Relaxed structures: P42/nmc ZrO2(101) on P63/mmc WS2(0001)

3 cells of ZrO2(101) on 8 of WS2(0001), with [10-1] along [11-20]; the film is strained by +1.7% and +0.2% in the plane and −0.7% along its normal. The learned potential PET-MAD placed the film on the substrate, for up to three pairs of terminations. DFT then relaxed up to 6 Å on each side of the interface, with the rest of the substrate held and the rest of the film rigid, and the same atoms of each slab alone.

The interface (84 O, 64 S, 32 W and 42 Zr atoms), relaxed in r2SCAN+rVV10:
222
Lattice="6.3348 0 0 0 10.9722 0 0 0 57.6" pbc="T T F"
S 1.585 0.913 6.991
S 4.752 0.913 6.991
S 0.001 3.656 6.991
S 3.169 3.656 6.991
S 1.585 6.399 6.991
S 4.752 6.399 6.991
S 0.001 9.143 6.991
S 3.169 9.143 6.991
W -0.001 1.827 8.552
W 3.167 1.827 8.552
W 1.583 4.57 8.552
W 4.751 4.57 8.552
W -0.001 7.314 8.552
W 3.167 7.314 8.552
W 1.583 10.056 8.552
W 4.751 10.056 8.552
S 1.584 0.914 10.115
S 4.751 0.914 10.115
S 0 3.657 10.115
S 3.167 3.657 10.115
S 1.584 6.4 10.115
S 4.751 6.4 10.115
S 0 9.143 10.115
S 3.167 9.143 10.115
S 0 1.829 13.167
S 3.167 1.829 13.167
S 1.584 4.572 13.167
S 4.751 4.572 13.167
S 0 7.315 13.167
S 3.167 7.315 13.167
S 1.584 10.058 13.167
S 4.751 10.058 13.167
W 1.584 0.914 14.729
W 4.751 0.914 14.729
W 0 3.657 14.729
W 3.167 3.657 14.729
W 1.584 6.4 14.729
W 4.751 6.4 14.729
W 0 9.143 14.729
W 3.167 9.143 14.729
S 0 1.829 16.291
S 3.167 1.829 16.291
S 1.584 4.572 16.291
S 4.751 4.572 16.291
S 0 7.315 16.291
S 3.167 7.315 16.291
S 1.584 10.058 16.291
S 4.751 10.058 16.291
S 1.584 0.914 19.377
S 4.751 0.914 19.377
S 0 3.657 19.377
S 3.167 3.657 19.377
S 1.584 6.4 19.377
S 4.751 6.4 19.377
S 0 9.143 19.377
S 3.167 9.143 19.377
W 0 1.829 20.939
W 3.167 1.829 20.939
W 1.584 4.572 20.939
W 4.751 4.572 20.939
W 0 7.315 20.939
W 3.167 7.315 20.939
W 1.584 10.058 20.939
W 4.751 10.058 20.939
S 1.584 0.914 22.501
S 4.751 0.914 22.501
S 0 3.657 22.501
S 3.167 3.657 22.501
S 1.584 6.4 22.501
S 4.751 6.4 22.501
S 0 9.143 22.501
S 3.167 9.143 22.501
S 1.58 4.561 25.549
S 3.155 7.319 25.549
S 6.328 7.317 25.549
S 3.163 1.825 25.559
S 6.322 1.824 25.563
S 4.748 4.575 25.55
S 1.583 10.067 25.561
S 4.749 10.055 25.558
W 1.577 0.922 27.126
W 4.74 0.908 27.128
W 3.169 3.656 27.115
W 6.327 3.657 27.116
W 1.573 6.394 27.107
W 4.741 6.406 27.111
W 0.002 9.141 27.116
W 3.163 9.143 27.12
S 3.162 1.836 28.686
S 6.313 1.831 28.692
S 1.584 4.559 28.668
S 4.753 4.592 28.675
S 3.142 7.309 28.669
S 6.329 7.309 28.681
S 4.76 10.037 28.678
S 1.584 10.071 28.686
O 4.069 0.14 31.293
O 4.187 3.49 31.416
O 4.279 7.16 31.446
O 1.347 1.61 31.648
O 1.395 5.261 31.656
O 1.361 8.854 31.664
Zr 2.322 3.422 32.239
Zr 2.366 7.073 32.215
Zr 2.304 10.79 32.195
Zr 5.362 1.519 32.278
Zr 5.437 5.148 32.35
Zr 5.517 8.727 32.355
O 6.206 10.688 32.817
O 6.279 3.39 32.884
O 6.33 6.988 32.942
O 3.559 5.298 33.146
O 3.597 9.051 33.088
O 3.509 1.679 33.185
O 2.114 3.497 34.3
O 2.175 7.159 34.26
O 2.091 10.773 34.263
O 5.695 1.553 34.532
O 5.727 8.858 34.537
O 5.7 5.203 34.574
Zr 0.231 3.356 35.115
Zr 0.281 7.025 35.143
Zr 3.397 8.889 35.143
Zr 0.223 10.698 35.107
Zr 3.386 1.57 35.201
Zr 3.415 5.233 35.194
O 4.247 3.401 35.749
O 4.268 7.074 35.734
O 4.248 10.72 35.728
O 1.496 1.617 36.022
O 1.524 5.325 36.026
O 1.518 8.92 36.022
O 0.068 3.429 37.193
O 0.068 7.086 37.193
O 0.068 10.743 37.193
O 3.686 1.591 37.505
O 3.686 5.249 37.505
O 3.686 8.906 37.505
Zr 1.366 1.595 38.091
Zr 4.529 3.421 38.066
Zr 1.366 5.252 38.091
Zr 4.529 7.079 38.066
Zr 1.366 8.909 38.091
Zr 4.529 10.736 38.066
O 2.199 3.425 38.663
O 2.199 7.082 38.663
O 2.199 10.74 38.663
O 5.825 1.593 38.963
O 5.825 5.25 38.963
O 5.825 8.908 38.963
O 4.354 3.429 40.129
O 4.354 7.086 40.129
O 4.354 10.743 40.129
O 1.637 1.591 40.441
O 1.637 5.249 40.441
O 1.637 8.906 40.441
Zr 5.652 1.595 41.027
Zr 2.481 3.421 41.002
Zr 5.652 5.252 41.027
Zr 2.481 7.079 41.002
Zr 5.652 8.909 41.027
Zr 2.481 10.736 41.002
O 0.15 3.425 41.599
O 0.15 7.082 41.599
O 0.15 10.74 41.599
O 3.776 1.593 41.9
O 3.776 5.25 41.9
O 3.776 8.908 41.9
O 2.305 3.429 43.065
O 2.305 7.086 43.065
O 2.305 10.743 43.065
O 5.923 1.591 43.377
O 5.923 5.249 43.377
O 5.923 8.906 43.377
Zr 0.432 3.421 43.938
Zr 0.432 7.079 43.938
Zr 0.432 10.736 43.938
Zr 3.604 1.595 43.963
Zr 3.604 5.252 43.963
Zr 3.604 8.909 43.963
O 4.436 3.425 44.535
O 4.436 7.082 44.535
O 4.436 10.74 44.535
O 1.727 1.593 44.836
O 1.727 5.25 44.836
O 1.727 8.908 44.836
O 0.281 3.42 46.002
O 0.281 7.077 46.002
O 0.281 10.735 46.002
O 3.882 1.596 46.294
O 3.882 5.253 46.294
O 3.882 8.911 46.294
Zr 4.737 3.425 46.842
Zr 4.737 7.082 46.842
Zr 4.737 10.74 46.842
Zr 1.542 1.597 46.911
Zr 1.542 5.254 46.911
Zr 1.542 8.912 46.911
O 2.412 3.426 47.481
O 2.412 7.083 47.481
O 2.412 10.741 47.481
O 6.004 1.589 47.764
O 6.004 5.246 47.764
O 6.004 8.903 47.764
O 4.574 3.414 48.886
O 4.574 7.072 48.886
O 4.574 10.729 48.886
O 1.882 1.598 49.137
O 1.882 5.255 49.137
O 1.882 8.913 49.137
Zr 2.701 3.433 49.696
Zr 2.701 7.09 49.696
Zr 2.701 10.748 49.696
Zr 5.78 1.59 49.834
Zr 5.78 5.248 49.834
Zr 5.78 8.905 49.834
O 0.42 3.423 50.402
O 0.42 7.08 50.402
O 0.42 10.738 50.402
O 3.93 1.579 50.657
O 3.93 5.236 50.657
O 3.93 8.894 50.657

The strained slab of P42/nmc ZrO2(101) alone (84 O and 42 Zr atoms), relaxed in r2SCAN+rVV10:
126
Lattice="6.3348 0 0 0 10.9722 0 0 0 33.6" pbc="T T F"
O 4.165 3.658 7.158
O 4.163 7.32 7.154
O 4.166 10.969 7.16
O 1.361 1.579 7.445
O 1.359 5.237 7.446
O 1.359 8.895 7.444
Zr 2.34 3.441 8.014
Zr 2.341 7.1 8.014
Zr 2.339 10.755 8.015
Zr 5.443 1.43 8.136
Zr 5.445 5.087 8.135
Zr 5.441 8.746 8.133
O 6.253 3.34 8.697
O 6.25 6.999 8.696
O 6.253 10.656 8.697
O 3.565 1.724 8.95
O 3.567 5.384 8.949
O 3.564 9.037 8.951
O 2.12 3.517 10.07
O 2.118 7.173 10.071
O 2.12 10.831 10.071
O 5.712 1.528 10.367
O 5.713 5.185 10.366
O 5.711 8.843 10.367
Zr 0.249 3.345 10.934
Zr 0.247 7.003 10.933
Zr 0.248 10.66 10.934
Zr 3.406 1.562 10.989
Zr 3.405 5.219 10.988
Zr 3.405 8.876 10.99
O 4.253 3.4 11.546
O 4.253 7.057 11.547
O 4.253 10.714 11.547
O 1.524 1.647 11.836
O 1.523 5.303 11.836
O 1.523 8.962 11.836
O 0.075 3.429 13.004
O 0.075 7.087 13.004
O 0.075 10.744 13.004
O 3.693 1.593 13.316
O 3.693 5.25 13.316
O 3.693 8.907 13.316
Zr 1.374 1.596 13.902
Zr 4.537 3.422 13.877
Zr 1.374 5.253 13.902
Zr 4.537 7.08 13.877
Zr 1.374 8.911 13.902
Zr 4.537 10.737 13.877
O 2.206 3.426 14.474
O 2.206 7.083 14.474
O 2.206 10.741 14.474
O 5.832 1.594 14.775
O 5.832 5.252 14.775
O 5.832 8.909 14.775
O 4.362 3.429 15.94
O 4.362 7.087 15.94
O 4.362 10.744 15.94
O 1.645 1.593 16.252
O 1.645 5.25 16.252
O 1.645 8.907 16.252
Zr 5.66 1.596 16.838
Zr 2.489 3.422 16.814
Zr 5.66 5.253 16.838
Zr 2.489 7.08 16.814
Zr 5.66 8.911 16.838
Zr 2.489 10.737 16.814
O 0.158 3.426 17.41
O 0.158 7.083 17.41
O 0.158 10.741 17.41
O 3.784 1.594 17.711
O 3.784 5.252 17.711
O 3.784 8.909 17.711
O 2.313 3.429 18.876
O 2.313 7.087 18.876
O 2.313 10.744 18.876
O 5.931 1.593 19.188
O 5.931 5.25 19.188
O 5.931 8.907 19.188
Zr 0.44 3.422 19.75
Zr 0.44 7.08 19.75
Zr 0.44 10.737 19.75
Zr 3.612 1.596 19.774
Zr 3.612 5.253 19.774
Zr 3.612 8.911 19.774
O 4.444 3.426 20.346
O 4.444 7.083 20.346
O 4.444 10.741 20.346
O 1.735 1.594 20.647
O 1.735 5.252 20.647
O 1.735 8.909 20.647
O 0.289 3.421 21.813
O 0.289 7.078 21.813
O 0.289 10.736 21.813
O 3.89 1.597 22.106
O 3.89 5.254 22.106
O 3.89 8.912 22.106
Zr 1.55 1.598 22.722
Zr 4.744 3.426 22.653
Zr 1.55 5.255 22.722
Zr 4.744 7.083 22.653
Zr 1.55 8.913 22.722
Zr 4.744 10.741 22.653
O 2.42 3.427 23.293
O 2.42 7.085 23.293
O 2.42 10.742 23.293
O 6.012 1.589 23.575
O 6.012 5.247 23.575
O 6.012 8.904 23.575
O 4.582 3.415 24.697
O 4.582 7.073 24.697
O 4.582 10.73 24.697
O 1.89 1.599 24.948
O 1.89 5.256 24.948
O 1.89 8.914 24.948
Zr 2.709 3.434 25.507
Zr 2.709 7.091 25.507
Zr 2.709 10.749 25.507
Zr 5.788 1.591 25.645
Zr 5.788 5.249 25.645
Zr 5.788 8.906 25.645
O 0.427 3.424 26.214
O 0.427 7.081 26.214
O 0.427 10.739 26.214
O 3.938 1.58 26.468
O 3.938 5.237 26.468
O 3.938 8.895 26.468
